Relaxed structures: I4/mcm Pt3Ge(112) on Pnma PtGe(001)

1 cell of Pt3Ge(112) on 2 of PtGe(001), with [11-1] along [100]; the film is strained by +3.1% and −4.9% in the plane and +1.7% along its normal. The learned potential PET-MAD placed the film on the substrate, for up to three pairs of terminations. DFT then relaxed up to 6 Å on each side of the interface, with the rest of the substrate held and the rest of the film rigid, and the same atoms of each slab alone.

The interface (26 Ge and 46 Pt atoms), relaxed in r2SCAN+rVV10:
72
Lattice="0 5.7568 0 -7.4256 0 0 0 0 40.32" pbc="T T F"
Ge -6.497 4.033 7.263
Ge -2.784 4.033 7.263
Pt -4.644 5.697 8.003
Pt -0.931 5.697 8.003
Pt -4.647 2.88 8.516
Pt -0.934 2.88 8.516
Ge -6.498 1.155 9.111
Ge -2.785 1.155 9.111
Ge -4.641 4.653 10.274
Ge -0.929 4.653 10.274
Pt -6.501 2.902 10.915
Pt -2.788 2.902 10.915
Pt -6.498 0.027 11.571
Pt -2.785 0.027 11.571
Ge -4.641 1.809 12.219
Ge -0.928 1.809 12.219
Ge -6.489 3.983 13.291
Ge -2.768 3.964 13.302
Pt -4.631 0.003 13.925
Pt -0.942 0.02 13.937
Pt -4.632 2.862 14.605
Pt -0.895 2.897 14.625
Ge -6.497 1.073 15.24
Ge -2.779 1.092 15.292
Ge -4.655 4.654 16.326
Ge -0.96 4.674 16.394
Pt -6.454 2.952 16.902
Pt -2.739 2.844 16.989
Pt -2.867 5.692 17.529
Pt -6.516 0.14 17.634
Ge -4.7 1.918 18.402
Ge -0.742 1.957 18.432
Ge -6.442 4.099 19.299
Pt -2.695 1.55 19.722
Pt -4.996 0.181 20.258
Pt -0.386 0.212 20.348
Pt -4.687 3.154 20.68
Pt -0.729 3.165 20.734
Pt -2.719 4.966 21.538
Ge -6.372 1.651 21.852
Ge -2.684 1.703 22.119
Pt -6.4 4.522 22.386
Pt -0.893 0.467 23.301
Pt -4.49 0.447 23.367
Pt -4.098 3.327 23.364
Pt -1.28 3.364 23.424
Pt -6.406 2.143 24.331
Ge -2.7 4.901 24.735
Ge -6.36 4.624 24.833
Pt -2.671 1.638 25.136
Pt -0.356 0.422 26.109
Pt -4.599 3.395 26.123
Pt -4.988 0.536 26.219
Pt -0.747 3.316 26.212
Pt -2.677 5.085 27.19
Ge -2.624 1.853 27.602
Ge -6.421 2.053 27.563
Pt -6.357 4.579 28.07
Pt -4.426 0.583 28.948
Pt -0.861 0.594 28.898
Pt -4.038 3.392 28.972
Pt -1.253 3.423 29.039
Pt -6.352 2.189 30
Ge -2.653 5.116 30.157
Ge -6.349 4.719 30.558
Pt -2.637 1.789 30.854
Pt -4.92 0.571 31.799
Pt -0.357 0.57 31.782
Pt -4.644 3.42 31.83
Pt -0.631 3.423 31.847
Pt -2.638 5.041 32.464
Ge -6.35 2.146 33.057

The strained slab of I4/mcm Pt3Ge(112) alone (10 Ge and 30 Pt atoms), relaxed in r2SCAN+rVV10:
40
Lattice="0 5.7568 0 -7.4256 0 0 0 0 26.88" pbc="T T F"
Ge -6.389 4.593 6.634
Pt -2.679 1.675 7.202
Pt -0.376 0.468 7.843
Pt -0.719 3.35 7.791
Pt -4.638 3.351 7.785
Pt -4.98 0.47 7.863
Pt -2.678 5.012 8.727
Ge -6.395 2.089 9.077
Ge -2.677 1.649 9.518
Pt -6.391 4.58 9.655
Pt -4.072 3.361 10.574
Pt -1.279 3.378 10.619
Pt -4.471 0.423 10.72
Pt -0.875 0.442 10.664
Pt -6.386 2.195 11.574
Ge -2.672 4.903 12.019
Ge -6.343 4.672 12.127
Pt -2.651 1.696 12.416
Pt -0.336 0.48 13.389
Pt -4.579 3.453 13.403
Pt -4.968 0.594 13.499
Pt -0.728 3.374 13.492
Pt -2.658 5.143 14.47
Ge -6.401 2.111 14.843
Ge -2.605 1.911 14.882
Pt -6.338 4.636 15.35
Pt -4.407 0.641 16.228
Pt -0.841 0.652 16.178
Pt -4.018 3.45 16.253
Pt -1.233 3.481 16.319
Pt -6.332 2.247 17.28
Ge -2.634 5.174 17.437
Ge -6.329 4.777 17.839
Pt -2.617 1.847 18.134
Pt -4.9 0.628 19.079
Pt -0.338 0.627 19.062
Pt -4.624 3.478 19.11
Pt -0.611 3.481 19.127
Pt -2.618 5.098 19.744
Ge -6.33 2.204 20.337

The interface (26 Ge and 46 Pt atoms), relaxed in r2SCAN+rVV10:
72
Lattice="0 5.7568 0 -7.4256 0 0 0 0 40.32" pbc="T T F"
Ge -6.497 4.033 7.228
Ge -2.784 4.033 7.228
Pt -4.644 5.697 7.968
Pt -0.931 5.697 7.968
Pt -4.647 2.88 8.48
Pt -0.934 2.88 8.48
Ge -6.498 1.155 9.076
Ge -2.785 1.155 9.076
Ge -4.641 4.653 10.239
Ge -0.929 4.653 10.239
Pt -6.501 2.902 10.88
Pt -2.788 2.902 10.88
Pt -6.498 0.027 11.536
Pt -2.785 0.027 11.536
Ge -4.641 1.809 12.184
Ge -0.928 1.809 12.184
Ge -6.559 3.963 13.261
Ge -2.826 3.978 13.267
Pt -4.662 0.02 13.904
Pt -0.896 0.03 13.888
Pt -4.743 2.875 14.563
Pt -1.001 2.918 14.612
Ge -2.776 0.993 15.21
Ge -6.535 1.116 15.29
Ge -4.636 4.631 16.315
Ge -0.825 4.742 16.391
Pt -2.904 2.849 16.767
Pt -6.742 2.875 17.012
Pt -2.697 5.732 17.529
Pt -6.289 0.041 17.599
Ge -4.74 2.09 18.245
Ge -1.32 1.907 18.488
Pt -3.023 3.62 19.392
Pt -4.356 0.236 19.703
Pt -6.704 2.008 19.766
Ge -5.791 4.179 20.524
Ge -1.637 4.863 20.828
Pt -2.16 1.484 20.859
Pt -7.043 0.18 21.739
Pt -3.997 3.333 22.017
Pt -0.258 3.096 22.146
Pt -4.313 0.437 22.358
Pt -2.04 4.959 23.24
Ge -1.992 1.671 23.405
Ge -5.864 1.911 23.448
Pt -5.797 4.408 23.821
Pt -3.435 3.066 24.798
Pt -0.189 0.424 24.855
Pt -0.629 3.275 24.962
Pt -3.852 0.211 25.071
Pt -5.722 2.061 25.914
Ge -5.67 4.586 26.327
Ge -2.04 4.786 26.287
Pt -2.003 1.556 26.697
Pt -7.114 0.34 27.67
Pt -3.931 3.313 27.684
Pt -4.32 0.455 27.78
Pt -0.08 3.234 27.773
Pt -1.941 4.996 28.724
Ge -5.764 1.997 29.116
Ge -1.87 1.922 29.177
Pt -5.708 4.49 29.602
Pt -3.721 0.577 30.364
Pt -0.196 0.614 30.401
Pt -3.271 3.465 30.452
Pt -0.569 3.7 31.189
Pt -5.737 2.123 31.544
Ge -5.887 4.533 32.136
Pt -1.941 1.564 32.217
Ge -2.174 4.938 32.506
Pt -4.334 0.375 32.981
Pt -3.859 3.286 33.099

The strained slab of I4/mcm Pt3Ge(112) alone (10 Ge and 30 Pt atoms), relaxed in r2SCAN+rVV10:
40
Lattice="0 5.7568 0 -7.4256 0 0 0 0 26.88" pbc="T T F"
Pt -3.805 0.58 6.808
Pt -3.307 3.281 6.82
Pt -1.304 1.635 7.206
Ge -5.448 4.604 7.446
Pt -5.872 2.203 7.539
Ge -1.867 5.062 7.679
Pt -7.149 0.009 8.737
Pt -0.37 3.098 9.245
Pt -4.472 0.405 9.448
Pt -4.029 3.213 9.363
Pt -2.12 5.006 10.188
Ge -2.185 1.737 10.27
Ge -6.097 1.851 10.523
Pt -5.904 4.384 10.954
Pt -0.306 0.393 11.92
Pt -3.495 3.088 12.007
Pt -0.731 3.239 12.037
Pt -3.917 0.218 12.128
Pt -5.795 2.033 12.993
Ge -5.742 4.559 13.406
Ge -2.113 4.759 13.367
Pt -2.076 1.528 13.776
Pt -7.186 0.312 14.749
Pt -4.004 3.285 14.763
Pt -4.393 0.427 14.859
Pt -0.152 3.207 14.852
Pt -2.014 4.968 15.803
Ge -5.837 1.969 16.195
Ge -1.943 1.894 16.256
Pt -5.781 4.462 16.681
Pt -3.794 0.549 17.444
Pt -0.269 0.586 17.48
Pt -3.344 3.437 17.532
Pt -0.642 3.672 18.268
Pt -5.81 2.095 18.624
Ge -5.96 4.506 19.216
Pt -2.014 1.536 19.296
Ge -2.247 4.91 19.585
Pt -4.407 0.347 20.061
Pt -3.932 3.259 20.179

The interface (26 Ge and 46 Pt atoms), relaxed in r2SCAN+rVV10:
72
Lattice="0 5.7568 0 -7.4256 0 0 0 0 40.32" pbc="T T F"
Ge -6.497 4.033 7.387
Ge -2.784 4.033 7.387
Pt -4.644 5.697 8.126
Pt -0.931 5.697 8.126
Pt -4.647 2.88 8.639
Pt -0.934 2.88 8.639
Ge -6.498 1.155 9.235
Ge -2.785 1.155 9.235
Ge -4.641 4.653 10.398
Ge -0.929 4.653 10.398
Pt -6.501 2.902 11.038
Pt -2.788 2.902 11.038
Pt -6.498 0.027 11.694
Pt -2.785 0.027 11.694
Ge -4.641 1.809 12.343
Ge -0.928 1.809 12.343
Ge -6.499 3.979 13.434
Ge -2.785 3.977 13.419
Pt -4.635 0.006 14.033
Pt -0.94 0.008 14.035
Pt -4.633 2.868 14.753
Pt -0.935 2.868 14.755
Ge -6.499 1.128 15.34
Ge -2.787 1.107 15.39
Ge -4.615 4.669 16.459
Ge -0.966 4.673 16.458
Pt -6.494 2.864 17.133
Pt -2.779 2.944 17.125
Pt -6.507 5.753 17.614
Pt -2.796 0.121 17.825
Ge -4.567 1.801 18.584
Ge -0.999 1.771 18.591
Ge -2.763 4.118 19.516
Ge -6.491 4.299 19.599
Pt -6.492 1.241 20.096
Pt -4.109 0.201 20.728
Pt -4.61 3.16 20.789
Pt -0.933 3.162 20.781
Pt -1.418 0.204 20.865
Pt -6.47 4.839 22.041
Ge -2.798 1.717 22.249
Ge -6.443 1.552 22.496
Pt -2.765 4.221 22.625
Pt -4.579 0.299 23.641
Pt -0.89 0.231 23.74
Pt -0.463 3.119 23.672
Pt -5.041 3.186 23.748
Pt -2.742 1.997 24.748
Ge -2.681 4.5 25.121
Ge -6.477 4.7 25.082
Pt -6.44 1.47 25.491
Pt -4.125 0.254 26.464
Pt -0.942 3.227 26.478
Pt -1.331 0.369 26.574
Pt -4.516 3.148 26.567
Pt -6.446 4.917 27.545
Ge -6.377 1.664 27.932
Ge -2.757 1.927 27.899
Pt -2.709 4.456 28.476
Pt -0.395 3.198 29.204
Pt -0.744 0.408 29.32
Pt -4.637 0.46 29.265
Pt -5.036 3.293 29.311
Pt -2.69 2.15 30.367
Ge -6.474 4.812 30.641
Ge -2.698 4.603 31.018
Pt -6.393 1.621 31.153
Pt -4.074 0.586 32.05
Pt -4.593 3.448 32.045
Pt -0.769 3.467 31.995
Pt -1.299 0.586 32.062
Pt -6.383 5.273 32.941

The strained slab of I4/mcm Pt3Ge(112) alone (10 Ge and 30 Pt atoms), relaxed in r2SCAN+rVV10:
40
Lattice="0 5.7568 0 -7.4256 0 0 0 0 26.88" pbc="T T F"
Ge -6.48 3.854 6.761
Ge -2.762 4.497 6.819
Pt -6.483 1.445 7.364
Pt -4.454 3.204 8.047
Pt -1.08 3.204 8.043
Pt -4.18 0.308 8.114
Pt -1.356 0.311 8.146
Pt -6.477 4.862 9.128
Ge -2.777 1.811 9.484
Ge -6.458 1.534 9.747
Pt -2.771 4.365 9.885
Pt -0.464 3.17 10.885
Pt -4.648 0.295 10.97
Pt -0.864 0.261 11.025
Pt -5.061 3.21 10.954
Pt -2.756 2.042 11.95
Ge -6.484 4.74 12.327
Ge -2.688 4.54 12.366
Pt -6.447 1.51 12.736
Pt -4.132 0.294 13.709
Pt -0.949 3.267 13.723
Pt -1.338 0.409 13.819
Pt -4.524 3.188 13.812
Pt -6.453 4.957 14.79
Ge -2.764 1.967 15.144
Ge -6.384 1.704 15.177
Pt -2.716 4.497 15.721
Pt -0.402 3.239 16.449
Pt -4.644 0.5 16.51
Pt -0.751 0.448 16.565
Pt -5.043 3.333 16.556
Pt -2.697 2.19 17.612
Ge -6.481 4.852 17.886
Ge -2.705 4.643 18.263
Pt -6.4 1.661 18.398
Pt -0.776 3.507 19.24
Pt -4.081 0.626 19.295
Pt -1.306 0.626 19.307
Pt -4.6 3.488 19.29
Pt -6.39 5.313 20.186
